Relaxed structures from a DFT study of an adlayer of dmap on Cu(111)

They can include metastable forms and reference structures, such as a clean host or a free molecule. Learned potentials proposed many of the starting structures, and made any amorphous part.

A slab (C30Cu100H72N6O6), relaxed in rev-vdW-DF2 with the first 50 atoms held:
214
Lattice="12.7551 0 0 -6.3776 11.0463 0 0 0 27.5" pbc="T T F"
Cu 1.275 0.736 6
Cu 3.826 0.736 6
Cu 6.378 0.736 6
Cu 8.929 0.736 6
Cu 11.48 0.736 6
Cu 0 2.946 6
Cu 2.551 2.946 6
Cu 5.102 2.946 6
Cu 7.653 2.946 6
Cu 10.204 2.946 6
Cu -1.276 5.155 6
Cu 1.275 5.155 6
Cu 3.826 5.155 6
Cu 6.378 5.155 6
Cu 8.929 5.155 6
Cu -2.551 7.364 6
Cu 0 7.364 6
Cu 2.551 7.364 6
Cu 5.102 7.364 6
Cu 7.653 7.364 6
Cu -3.827 9.573 6
Cu -1.276 9.573 6
Cu 1.275 9.573 6
Cu 3.826 9.573 6
Cu 6.378 9.573 6
Cu 0 0 8.083
Cu 2.551 0 8.083
Cu 5.102 0 8.083
Cu 7.653 0 8.083
Cu 10.204 0 8.083
Cu -1.276 2.209 8.083
Cu 1.276 2.209 8.083
Cu 3.826 2.209 8.083
Cu 6.378 2.209 8.083
Cu 8.929 2.209 8.083
Cu -2.551 4.418 8.083
Cu 0 4.418 8.083
Cu 2.551 4.418 8.083
Cu 5.102 4.418 8.083
Cu 7.653 4.418 8.083
Cu -3.827 6.628 8.083
Cu -1.276 6.628 8.083
Cu 1.275 6.628 8.083
Cu 3.826 6.628 8.083
Cu 6.378 6.628 8.083
Cu -5.102 8.837 8.083
Cu -2.551 8.837 8.083
Cu 0 8.837 8.083
Cu 2.551 8.837 8.083
Cu 5.102 8.837 8.083
Cu 7.641 1.491 10.139
Cu 10.2 1.493 10.137
Cu 1.265 3.676 10.141
Cu 2.551 5.894 10.131
Cu 5.099 5.903 10.129
Cu 7.669 5.891 10.143
Cu -3.834 8.139 10.141
Cu -1.287 8.122 10.133
Cu 1.281 8.086 10.134
Cu -0.025 10.311 10.127
Cu 2.563 10.297 10.145
Cu 5.097 10.303 10.148
Cu 2.541 1.444 10.173
Cu 0.016 1.478 10.178
Cu 5.075 1.481 10.17
Cu -1.265 3.68 10.203
Cu 3.851 3.68 10.166
Cu 6.374 3.676 10.162
Cu 8.901 3.679 10.185
Cu -2.551 5.873 10.152
Cu -0.034 5.886 10.159
Cu 3.822 8.111 10.176
Cu 6.358 8.118 10.152
Cu -2.571 10.319 10.162
Cu -5.112 10.329 10.267
Cu 6.384 0.699 12.141
Cu 11.442 0.754 12.13
Cu 2.571 2.95 12.136
Cu 6.399 5.184 12.144
Cu -2.56 7.375 12.134
Cu 8.891 0.732 12.161
Cu 3.836 0.764 12.25
Cu 10.168 2.863 12.199
Cu 3.816 5.065 12.17
Cu 1.244 5.17 12.151
Cu 8.872 5.215 12.231
Cu -0.036 7.382 12.178
Cu 2.434 7.422 12.199
Cu 5.162 7.364 12.183
Cu 7.663 7.383 12.16
Cu -1.278 9.575 12.217
Cu 1.234 9.583 12.16
Cu 5.119 2.929 12.304
Cu 7.625 2.904 12.3
Cu 0.014 2.975 12.298
Cu -1.229 5.207 12.318
Cu -3.849 9.569 12.322
Cu 3.734 9.643 12.279
Cu 6.378 9.59 12.268
Cu 1.275 0.769 12.369
O 3.759 6.592 13.434
O 10.087 4.324 13.568
O 5.037 9.456 13.759
O -2.491 10.238 13.778
O 0.605 1.962 13.934
O 6.392 3.101 13.917
H 6.285 0.394 14.315
H 2.936 3.478 14.264
H -2.206 7.597 14.302
H 3.052 1.734 14.666
H 6.031 6.454 14.743
H 11.885 0.165 14.753
H 10.326 1.936 14.768
H 8.588 3.711 14.814
H 1.694 8.482 14.757
H 7.842 1.038 14.917
C 9.651 3.98 14.903
H 1.925 5.76 14.858
C 3.89 6.709 14.85
H -3.739 8.27 14.949
H -5.383 9.729 14.937
C 2.647 2.702 15.002
H 3.98 7.78 15.049
C -2.072 9.631 15.025
H -0.968 9.581 15.025
C 5.281 10.155 14.992
C 6.758 0.994 15.119
C 1.141 2.584 15.117
H 5.127 4.953 15.053
C -2.647 8.238 15.092
C 6.183 2.395 15.155
H 0.699 3.599 15.206
H 0.276 7.514 15.238
H 5.094 2.329 15.321
C 5.167 6.028 15.284
H 9.12 5.988 15.322
C 10.452 2.815 15.422
H -1.242 3.082 15.449
H 3.295 10.845 15.378
C 2.647 6.185 15.601
C 1.16 8.075 15.632
C 6.526 9.551 15.621
H -1.94 5.593 15.704
C -2.986 5.225 15.778
H 6.418 8.464 15.758
H 3.514 9.146 15.787
C 3.997 10.134 15.845
H 3.946 0.494 15.93
H 3.127 2.962 15.957
H -2.439 7.751 16.047
H 6.577 0.467 16.072
H -0.196 1.247 16.146
H 6.786 4.237 16.147
H 0.806 8.923 16.24
C -2.494 10.486 16.229
H 2.944 5.362 16.265
C 0.727 1.788 16.377
H 10.138 2.553 16.443
C 6.774 3.159 16.369
H 5.325 6.168 16.364
N 2.034 7.225 16.416
H 7.823 2.869 16.512
H -3.562 10.273 16.471
H 1.505 1.024 16.602
H 6.765 10.019 16.586
H 7.586 6.118 16.967
H 9.058 0.938 17.172
H 4.436 4.142 17.183
N 9.365 5.013 17.171
N 4.17 10.509 17.255
H 2.04 3.954 17.404
H 0.515 6.05 17.382
H -1.17 8.292 17.385
N -1.653 10.355 17.43
N 0.433 2.605 17.56
N 6.051 2.877 17.618
C 1.373 6.723 17.607
H -1.534 4.139 17.694
C 8.426 6.006 17.666
H 5.434 8.875 17.745
C 9.337 0.071 17.782
H -3.872 7.009 17.816
H 2.091 10.417 17.8
H 4.335 1.286 18.003
C 5.123 3.92 18.008
C -1.636 9.036 18.04
C 1.597 3.261 18.125
C -2.27 4.854 18.088
H 3.713 8.615 18.14
C 4.527 9.371 18.105
H 11.703 1.243 18.159
H 2.092 6.17 18.228
H 0.995 7.572 18.196
H 5.626 4.871 18.298
H -1.742 5.818 18.278
H -2.656 8.679 18.314
C 4.263 0.274 18.421
H 2.378 2.535 18.446
H 7.472 1.6 18.486
C -0.2 1.786 18.588
H 8.021 5.681 18.638
H 3.213 0.073 18.741
C 6.915 2.512 18.729
H 9.513 0.414 18.815
H 4.525 3.582 18.869
H 0.502 1.028 19.012
H 7.644 3.308 18.999
H 1.292 3.845 19.008
H -1.04 9.083 18.964
H 10.119 4.479 19.058
H 4.719 9.732 19.128
H 4.906 0.223 19.313
H -0.54 2.429 19.415
H 6.297 2.302 19.616

A slab (C30Cu100H72N6O6), relaxed in rev-vdW-DF2 with the first 50 atoms held:
214
Lattice="12.7551 0 0 -6.3776 11.0463 0 0 0 27.5" pbc="T T F"
Cu 1.275 0.736 6
Cu 3.826 0.736 6
Cu 6.378 0.736 6
Cu 8.929 0.736 6
Cu 11.48 0.736 6
Cu 0 2.946 6
Cu 2.551 2.946 6
Cu 5.102 2.946 6
Cu 7.653 2.946 6
Cu 10.204 2.946 6
Cu -1.276 5.155 6
Cu 1.275 5.155 6
Cu 3.826 5.155 6
Cu 6.378 5.155 6
Cu 8.929 5.155 6
Cu -2.551 7.364 6
Cu 0 7.364 6
Cu 2.551 7.364 6
Cu 5.102 7.364 6
Cu 7.653 7.364 6
Cu -3.827 9.573 6
Cu -1.276 9.573 6
Cu 1.275 9.573 6
Cu 3.826 9.573 6
Cu 6.378 9.573 6
Cu 0 0 8.083
Cu 2.551 0 8.083
Cu 5.102 0 8.083
Cu 7.653 0 8.083
Cu 10.204 0 8.083
Cu -1.276 2.209 8.083
Cu 1.276 2.209 8.083
Cu 3.826 2.209 8.083
Cu 6.378 2.209 8.083
Cu 8.929 2.209 8.083
Cu -2.551 4.418 8.083
Cu 0 4.418 8.083
Cu 2.551 4.418 8.083
Cu 5.102 4.418 8.083
Cu 7.653 4.418 8.083
Cu -3.827 6.628 8.083
Cu -1.276 6.628 8.083
Cu 1.275 6.628 8.083
Cu 3.826 6.628 8.083
Cu 6.378 6.628 8.083
Cu -5.102 8.837 8.083
Cu -2.551 8.837 8.083
Cu 0 8.837 8.083
Cu 2.551 8.837 8.083
Cu 5.102 8.837 8.083
Cu 7.647 1.478 10.132
Cu 1.254 3.675 10.143
Cu -2.55 5.875 10.149
Cu 2.544 5.894 10.131
Cu 5.097 5.91 10.126
Cu 7.671 5.888 10.131
Cu -3.83 8.136 10.14
Cu -1.281 8.13 10.135
Cu 1.278 8.083 10.13
Cu 6.359 8.115 10.148
Cu 2.563 10.292 10.136
Cu -0.003 1.469 10.215
Cu 2.539 1.457 10.169
Cu 5.084 1.483 10.164
Cu 10.226 1.48 10.174
Cu -1.261 3.679 10.205
Cu 3.846 3.694 10.167
Cu 6.376 3.669 10.156
Cu 8.917 3.673 10.171
Cu -0.036 5.887 10.159
Cu 3.826 8.105 10.177
Cu -5.093 10.337 10.223
Cu -2.562 10.323 10.16
Cu -0.024 10.332 10.155
Cu 5.095 10.317 10.153
Cu 8.91 0.706 12.138
Cu 2.559 2.98 12.133
Cu 6.384 5.167 12.138
Cu -2.559 7.37 12.132
Cu 1.243 9.575 12.149
Cu 6.381 0.706 12.191
Cu 3.818 0.77 12.225
Cu 7.654 2.94 12.236
Cu 10.183 2.86 12.209
Cu 3.807 5.12 12.18
Cu 1.235 5.17 12.161
Cu 8.856 5.214 12.217
Cu -0.034 7.379 12.177
Cu 2.442 7.407 12.199
Cu 5.174 7.373 12.213
Cu 7.664 7.372 12.153
Cu -1.271 9.577 12.23
Cu 6.408 9.569 12.188
Cu 11.447 0.726 12.277
Cu 0.012 2.962 12.323
Cu 5.076 2.969 12.272
Cu -1.24 5.201 12.308
Cu -3.836 9.562 12.299
Cu 3.753 9.557 12.263
Cu 1.296 0.785 12.356
O 3.773 6.666 13.516
O 10.042 4.333 13.571
O 6.401 2.106 13.706
O 5.17 10.18 13.67
O -2.505 10.249 13.766
O 0.567 1.924 13.979
H 2.974 3.288 14.198
H -1.814 7.711 14.311
H 1.736 5.73 14.47
H 7.391 8.983 14.465
H 1.3 10.887 14.476
H 3.002 1.586 14.746
H 0.444 7.888 14.664
H 8.571 3.531 14.764
H 10.698 2.174 14.868
C 9.562 4.003 14.889
H 4.65 4.582 14.879
C 3.713 6.507 14.935
H -3.471 8.01 14.929
H 2.065 8.578 14.902
C 6.427 1.52 15.025
C 2.649 2.595 15.003
H 5.799 5.914 15.03
H 6.039 7.949 14.972
C 5.646 10.091 15.028
H 5.533 0.876 15.105
H 8.576 1.265 15.05
C 1.136 2.596 15.118
H 0.766 3.64 15.125
H 8.666 5.921 15.124
C -2.406 8.223 15.095
C -2.165 9.71 15.061
C 7.666 0.666 15.209
C 6.561 8.893 15.188
H -1.089 9.909 15.224
H 6.247 10.996 15.198
C 4.812 5.556 15.361
C 2.326 6.013 15.391
H 3.882 7.496 15.39
C 1.21 8.142 15.438
C 10.52 3.035 15.533
H -2.383 5.828 15.607
H 3.689 9.381 15.602
H -1.271 3.528 15.722
C 9.402 5.304 15.668
H 10.335 0.062 15.824
H -4.029 10.453 15.807
H 3.157 2.917 15.923
H 5.338 3.108 15.944
H 7.087 3.354 16.022
H 2.43 5.096 15.985
C 4.429 10.124 15.961
C 6.289 2.594 16.115
H -0.295 6.017 16.088
H -2.126 7.803 16.068
H 0.795 8.91 16.108
H 7.689 0.232 16.219
N 1.607 6.976 16.201
H 7.001 8.85 16.194
C -2.99 10.395 16.168
H 3.751 0.389 16.311
H -0.346 1.534 16.254
C 0.65 1.949 16.442
H 10.114 2.678 16.491
H 4.823 5.421 16.455
H 1.304 1.096 16.713
H 7.114 6.09 16.758
C 0.448 6.371 16.838
N 8.961 5.133 17.056
H 5.519 7.992 17.257
H 0.744 5.505 17.442
H -0.919 9.221 17.401
N -2.984 9.654 17.433
N 4.716 9.957 17.394
N 6.275 2.007 17.466
H 2.423 3.763 17.535
C 7.955 6.107 17.461
H -0.047 7.108 17.487
H 8.357 7.144 17.513
H 8.371 1.954 17.58
N 0.496 2.878 17.578
H 4.208 2.177 17.736
H -1.877 4.49 17.684
H 3.791 8.049 17.721
C 4.776 8.559 17.827
H 9.999 0.633 17.907
H -4.994 10.111 17.89
C -2.696 5.138 18.016
H 11.382 2.102 18.149
C -1.671 9.663 18.068
H 2.693 10.162 18.089
C 7.511 2.214 18.206
C 1.742 3.255 18.228
H -2.284 6.162 18.172
C 3.702 10.626 18.199
C 5.138 2.443 18.251
H -1.324 10.687 18.324
H 5.133 3.543 18.446
C -3.998 10.13 18.359
H 7.644 3.27 18.527
H 7.568 5.841 18.46
C -0.388 2.299 18.584
H 2.569 0.121 18.719
H 2.273 2.38 18.664
H 5.07 8.526 18.888
H 0 1.342 19
H 1.525 3.956 19.05
H 9.699 4.771 18.992
H -1.707 9.06 18.988
H 7.521 1.567 19.099
H 5.139 1.932 19.227
H -4.021 9.471 19.242
H 3.98 10.58 19.263
H -0.513 3.01 19.416

A slab (C35Cu100H84N7O7), relaxed in rev-vdW-DF2 with the first 50 atoms held:
233
Lattice="12.7551 0 0 -6.3776 11.0463 0 0 0 27.5" pbc="T T F"
Cu 1.275 0.736 6
Cu 3.826 0.736 6
Cu 6.378 0.736 6
Cu 8.929 0.736 6
Cu 11.48 0.736 6
Cu 0 2.946 6
Cu 2.551 2.946 6
Cu 5.102 2.946 6
Cu 7.653 2.946 6
Cu 10.204 2.946 6
Cu -1.276 5.155 6
Cu 1.275 5.155 6
Cu 3.826 5.155 6
Cu 6.378 5.155 6
Cu 8.929 5.155 6
Cu -2.551 7.364 6
Cu 0 7.364 6
Cu 2.551 7.364 6
Cu 5.102 7.364 6
Cu 7.653 7.364 6
Cu -3.827 9.573 6
Cu -1.276 9.573 6
Cu 1.275 9.573 6
Cu 3.826 9.573 6
Cu 6.378 9.573 6
Cu 0 0 8.083
Cu 2.551 0 8.083
Cu 5.102 0 8.083
Cu 7.653 0 8.083
Cu 10.204 0 8.083
Cu -1.276 2.209 8.083
Cu 1.276 2.209 8.083
Cu 3.826 2.209 8.083
Cu 6.378 2.209 8.083
Cu 8.929 2.209 8.083
Cu -2.551 4.418 8.083
Cu 0 4.418 8.083
Cu 2.551 4.418 8.083
Cu 5.102 4.418 8.083
Cu 7.653 4.418 8.083
Cu -3.827 6.628 8.083
Cu -1.276 6.628 8.083
Cu 1.275 6.628 8.083
Cu 3.826 6.628 8.083
Cu 6.378 6.628 8.083
Cu -5.102 8.837 8.083
Cu -2.551 8.837 8.083
Cu 0 8.837 8.083
Cu 2.551 8.837 8.083
Cu 5.102 8.837 8.083
Cu 1.259 3.665 10.131
Cu 6.388 3.684 10.149
Cu -2.555 5.874 10.13
Cu -0.026 5.884 10.126
Cu 2.557 5.902 10.126
Cu -3.849 8.134 10.133
Cu -1.297 8.129 10.109
Cu 1.293 8.123 10.149
Cu -2.576 10.322 10.142
Cu 2.539 1.445 10.165
Cu 0.003 1.477 10.17
Cu 5.08 1.482 10.154
Cu 7.661 1.475 10.172
Cu 10.174 1.47 10.181
Cu -1.264 3.667 10.186
Cu 3.843 3.702 10.158
Cu 8.913 3.679 10.171
Cu 5.109 5.894 10.167
Cu 7.643 5.881 10.163
Cu 3.83 8.117 10.174
Cu 6.348 8.116 10.162
Cu 0.003 10.303 10.152
Cu 2.562 10.303 10.198
Cu 5.095 10.306 10.154
Cu -5.123 10.326 10.256
Cu 6.344 0.739 12.133
Cu 11.456 0.745 12.15
Cu 2.579 2.957 12.125
Cu 1.257 5.144 12.107
Cu -2.57 7.379 12.111
Cu -0.04 7.393 12.089
Cu 3.828 0.761 12.23
Cu 10.184 2.876 12.199
Cu 5.118 2.954 12.218
Cu 3.798 5.093 12.22
Cu -1.21 5.216 12.239
Cu 8.871 5.231 12.195
Cu 5.125 7.345 12.219
Cu 2.48 7.417 12.171
Cu 7.648 7.38 12.158
Cu -1.305 9.585 12.177
Cu 8.908 0.711 12.308
Cu 1.268 0.779 12.325
Cu 7.647 2.901 12.261
Cu 0.022 2.961 12.305
Cu 6.387 5.17 12.253
Cu -3.843 9.546 12.285
Cu 1.234 9.531 12.278
Cu 3.858 9.598 12.287
Cu 6.357 9.571 12.281
O 10.149 4.432 13.5
O 3.671 6.595 13.556
O 6.467 3.607 13.798
O -2.491 10.306 13.781
O 1.631 10.665 13.84
O 0.567 1.921 13.963
O 5.224 9.348 13.967
H 3.054 3.155 14.209
H 1.096 7.265 14.16
H -1.484 7.889 14.159
H -5.066 10.324 14.179
H 1.105 5.475 14.284
H 5.059 1.331 14.438
H 10.104 0.952 14.603
H 2.954 1.419 14.616
H 6.801 1.222 14.744
H 5.596 5.451 14.7
H 6.055 7.165 14.705
H -1.466 2.567 14.799
H 8.917 3.597 14.877
C 9.856 4.163 14.885
C 0.903 6.423 14.856
H 3.113 9.662 14.877
H -0.799 10.162 14.948
C 2.69 2.426 14.965
C 3.948 6.794 14.951
C -1.954 8.353 15.048
C -1.851 9.85 14.998
C 5.864 1.669 15.105
C 1.193 2.51 15.12
C 5.987 3.166 15.094
H 8.882 6.051 15.074
H -0.164 6.426 15.101
H -3.015 8.069 15.065
H 7.614 8.78 15.078
C -5.461 9.835 15.086
C 5.796 9.958 15.145
C 2.35 10.435 15.068
H 5.543 11.03 15.131
H 0.894 3.571 15.176
H 4.994 3.628 15.23
C 5.398 6.418 15.175
H 3.788 7.862 15.154
C 9.43 0.679 15.43
H 8.703 1.493 15.549
C -1.783 3.362 15.483
H 3.028 4.937 15.548
H -2.137 6.046 15.458
C -3.081 5.492 15.604
H -0.918 4.008 15.678
H 3.233 2.631 15.899
C 3.04 5.998 15.887
H -1.461 7.941 15.937
H -5.011 10.355 15.931
N 1.701 6.529 16.047
H 1.178 8.873 16.003
H 3.549 0.409 16.057
H 5.674 1.298 16.122
H 7.134 4.699 16.118
H 7.841 3.087 16.193
C 6.893 3.633 16.248
H 5.647 6.343 16.241
C 1.412 9.933 16.189
H 0.474 10.5 16.167
H -0.253 1.374 16.261
C -2.489 10.442 16.281
H 10.015 0.59 16.355
C 0.716 1.845 16.443
H 10.658 2.909 16.432
H 5.482 8.297 16.547
C 5.282 9.379 16.502
H -3.38 9.845 16.535
H 4.197 9.519 16.578
H 1.407 1.027 16.731
H 7.647 6.682 16.759
H 3.513 6.027 16.882
N 9.302 5.402 17.02
H 0.619 4.992 17.092
H 4.435 4.079 17.171
C 0.993 6.025 17.213
C 8.509 6.548 17.425
H 0.133 6.679 17.413
H -3.657 7.487 17.419
H -4.982 9.104 17.445
H 2.472 3.61 17.518
N 2.014 10.065 17.526
N -1.618 10.531 17.467
H 7.679 0.991 17.593
N 0.538 2.773 17.57
N 6.349 3.326 17.576
H -1.639 4.493 17.653
H -1.127 8.482 17.689
N 5.888 10.032 17.686
H 4.309 1.514 17.792
H 2.604 8.078 17.854
C 5.196 4.114 17.957
C -2.354 5.257 17.966
H 11.456 1.893 18.131
H 1.65 6.061 18.094
H -1.8 6.21 18.111
C 1.785 3.135 18.224
H 5.446 5.185 18.151
C 7.03 9.309 18.218
C 7.915 0.168 18.274
C 4.302 0.561 18.335
H 8.287 2.94 18.319
C 2.012 8.866 18.339
C -1.579 9.307 18.251
H 4.042 10.692 18.44
H 8.134 6.405 18.451
H 0.997 8.468 18.534
C -0.357 2.231 18.583
C 7.34 3.387 18.644
H -2.593 8.988 18.585
H 3.278 0.374 18.731
H 2.286 2.256 18.676
H 6.725 8.334 18.667
C 4.935 10.161 18.778
H 4.757 3.707 18.883
H -2.764 4.967 18.949
H 0.62 11.001 18.856
H 8.684 0.514 18.99
H 1.582 3.859 19.029
H 7.554 4.426 18.97
H -5.241 9.905 19.009
H 0.092 1.367 19.116
H 4.981 0.663 19.196
H 4.627 9.166 19.171
H -0.967 9.467 19.151
H -0.579 3.011 19.329
H 2.467 9.09 19.315
H 6.964 2.831 19.52
H 5.399 10.708 19.612

A slab (C35Cu100H84N7O7), relaxed in rev-vdW-DF2 with the first 50 atoms held:
233
Lattice="12.7551 0 0 -6.3776 11.0463 0 0 0 27.5" pbc="T T F"
Cu 1.275 0.736 6
Cu 3.826 0.736 6
Cu 6.378 0.736 6
Cu 8.929 0.736 6
Cu 11.48 0.736 6
Cu 0 2.946 6
Cu 2.551 2.946 6
Cu 5.102 2.946 6
Cu 7.653 2.946 6
Cu 10.204 2.946 6
Cu -1.276 5.155 6
Cu 1.275 5.155 6
Cu 3.826 5.155 6
Cu 6.378 5.155 6
Cu 8.929 5.155 6
Cu -2.551 7.364 6
Cu 0 7.364 6
Cu 2.551 7.364 6
Cu 5.102 7.364 6
Cu 7.653 7.364 6
Cu -3.827 9.573 6
Cu -1.276 9.573 6
Cu 1.275 9.573 6
Cu 3.826 9.573 6
Cu 6.378 9.573 6
Cu 0 0 8.083
Cu 2.551 0 8.083
Cu 5.102 0 8.083
Cu 7.653 0 8.083
Cu 10.204 0 8.083
Cu -1.276 2.209 8.083
Cu 1.276 2.209 8.083
Cu 3.826 2.209 8.083
Cu 6.378 2.209 8.083
Cu 8.929 2.209 8.083
Cu -2.551 4.418 8.083
Cu 0 4.418 8.083
Cu 2.551 4.418 8.083
Cu 5.102 4.418 8.083
Cu 7.653 4.418 8.083
Cu -3.827 6.628 8.083
Cu -1.276 6.628 8.083
Cu 1.275 6.628 8.083
Cu 3.826 6.628 8.083
Cu 6.378 6.628 8.083
Cu -5.102 8.837 8.083
Cu -2.551 8.837 8.083
Cu 0 8.837 8.083
Cu 2.551 8.837 8.083
Cu 5.102 8.837 8.083
Cu 0.008 1.493 10.15
Cu 2.539 1.473 10.134
Cu 5.11 1.458 10.13
Cu 2.545 5.886 10.133
Cu -3.843 8.09 10.129
Cu -1.283 8.114 10.126
Cu 1.269 8.119 10.111
Cu 3.831 8.121 10.116
Cu 6.397 8.102 10.139
Cu 2.542 10.348 10.143
Cu 5.1 10.3 10.148
Cu 10.166 1.496 10.165
Cu -1.27 3.678 10.186
Cu 1.264 3.702 10.177
Cu 3.799 3.694 10.152
Cu 6.392 3.691 10.15
Cu 8.903 3.693 10.182
Cu -2.555 5.851 10.161
Cu -0.002 5.862 10.2
Cu 5.113 5.855 10.178
Cu 7.659 5.886 10.24
Cu -5.119 10.331 10.167
Cu -2.566 10.293 10.152
Cu 0.001 10.322 10.151
Cu 7.637 1.488 10.286
Cu 3.799 0.732 12.134
Cu 11.473 0.764 12.114
Cu 5.069 2.926 12.102
Cu -2.529 7.356 12.109
Cu 0.009 7.377 12.147
Cu 2.548 7.401 12.089
Cu 5.088 7.377 12.111
Cu 2.567 2.94 12.171
Cu 10.187 2.921 12.204
Cu -0.003 2.975 12.247
Cu 3.832 5.179 12.242
Cu 7.644 7.324 12.247
Cu -1.282 9.507 12.208
Cu -3.821 9.583 12.171
Cu 1.276 9.553 12.159
Cu 3.813 9.553 12.201
Cu 6.314 9.611 12.222
Cu 1.268 0.693 12.254
Cu 6.326 0.708 12.288
Cu 8.923 0.776 12.333
Cu 7.59 2.963 12.327
Cu -1.186 5.212 12.329
Cu 1.289 5.213 12.324
Cu 6.325 5.174 12.332
Cu 8.936 5.2 12.303
O 7.663 8.802 13.626
O 1.351 2.155 13.675
O -2.484 4.376 13.655
O 2.802 10.386 13.765
O -1.028 10.622 13.825
O 7.137 4.304 13.926
O 2.654 5.383 13.852
H 0.657 8.612 14.106
H 4.76 6.954 14.26
H 5.976 1.793 14.45
H 11.175 2.087 14.387
H 3.707 3.215 14.399
H -3.231 7.329 14.432
H 2.305 7.368 14.419
H -2.475 8.953 14.394
H 5.246 9.39 14.385
H 11.596 0.113 14.547
H 3.659 1.427 14.584
C 2.745 6.43 14.827
H 7.682 2.071 14.866
C -3.17 8.309 14.944
C 1.81 2.417 15.021
C 3.321 2.387 15.013
C 10.23 3.899 15.016
H 5.383 4.036 14.996
C -4.56 8.908 14.96
C 4.883 10.218 15.014
C -0.319 10.288 15.038
H -0.482 3.288 15.12
C 6.456 3.797 15.092
C 0.16 8.85 15.069
C 3.371 10.195 15.075
H 0.569 10.927 15.052
C 6.647 2.303 15.157
C -1.478 2.834 15.193
H 9.222 3.48 15.168
C 4.19 6.708 15.179
H -0.652 8.121 15.207
H -4.523 9.985 15.2
H 1.464 3.433 15.275
H 3.034 9.196 15.414
H 9.338 1.184 15.566
H 0.876 5.806 15.605
H 4.671 5.837 15.639
H 6.309 8.084 15.606
H 0.332 0.966 15.657
H -3.074 5.834 15.678
H -1.332 5.519 15.794
H 4.27 7.571 15.853
H 0.913 8.686 15.852
C 9.207 0.199 16.038
H 4.736 0.593 16.025
H 3.747 2.476 16.023
C -2.339 5.078 15.977
C 1.888 5.971 16.013
H -2.774 8.13 15.954
C 7.324 8.197 16.001
H 5.356 10.143 16.006
C 1.233 1.439 16.064
H 7.724 7.171 16.134
H 8.127 0.046 16.197
H 1.975 0.628 16.237
H 6.479 1.917 16.171
H 11.192 2.311 16.154
H 2.266 4.976 16.327
H 6.788 5.54 16.344
C -1.187 10.673 16.255
C 6.978 4.45 16.391
H -2.011 9.947 16.363
H 8.062 4.3 16.459
H 4.416 4.327 17.029
N 1.759 6.862 17.179
N 9.867 0.243 17.345
N 0.858 2.088 17.326
H -0.336 6.635 17.276
N 7.222 8.913 17.282
H -3.744 10.034 17.253
N -2.61 4.779 17.386
H 2.502 3.4 17.453
H 3.958 9.243 17.464
N -0.463 10.826 17.527
H 9.25 2.224 17.613
H -0.855 3.574 17.573
N 6.386 3.846 17.594
H 8.759 6.337 17.632
H 0.336 8.885 17.639
H 12.002 0.764 17.683
H 3.815 6.913 17.657
H 5.51 7.817 17.785
H 5.139 1.695 17.912
C 5.077 4.369 17.904
C 0.553 6.471 17.897
C -4.269 9.308 17.884
C 3.438 10.016 18.041
C 9.203 1.263 18.145
C 1.971 2.659 18.058
C -3.087 5.945 18.102
C 2.852 6.732 18.133
H -2.336 6.765 18.144
H -3.582 8.463 18.088
C 0.115 1.193 18.206
C -1.609 4.079 18.189
H 0.601 5.403 18.176
H 5.134 5.421 18.25
C 6.449 8.145 18.244
C -0.275 9.571 18.23
H 2.4 9.67 18.221
H 8.134 1.023 18.32
C 5.239 0.721 18.407
H 2.703 1.893 18.397
H -1.243 9.07 18.469
H 0.742 0.37 18.6
H 8.246 3.682 18.558
H 2.876 5.72 18.593
H 6.979 7.238 18.61
H 4.233 0.362 18.725
H 4.614 3.78 18.714
H 10.659 3.328 18.829
C 7.206 3.925 18.792
H 0.45 7.057 18.822
H -4.471 9.8 18.847
H -1.083 4.771 18.868
H 2.72 7.466 18.942
H 1.587 3.176 18.953
H 3.948 10.113 19.014
H 9.711 1.364 19.117
H -0.252 1.77 19.07
H 9.423 5.675 19.14
H 6.208 8.772 19.116
H 0.248 9.758 19.181
H 5.841 0.866 19.319
H 7.18 4.936 19.258
H 6.826 3.21 19.542
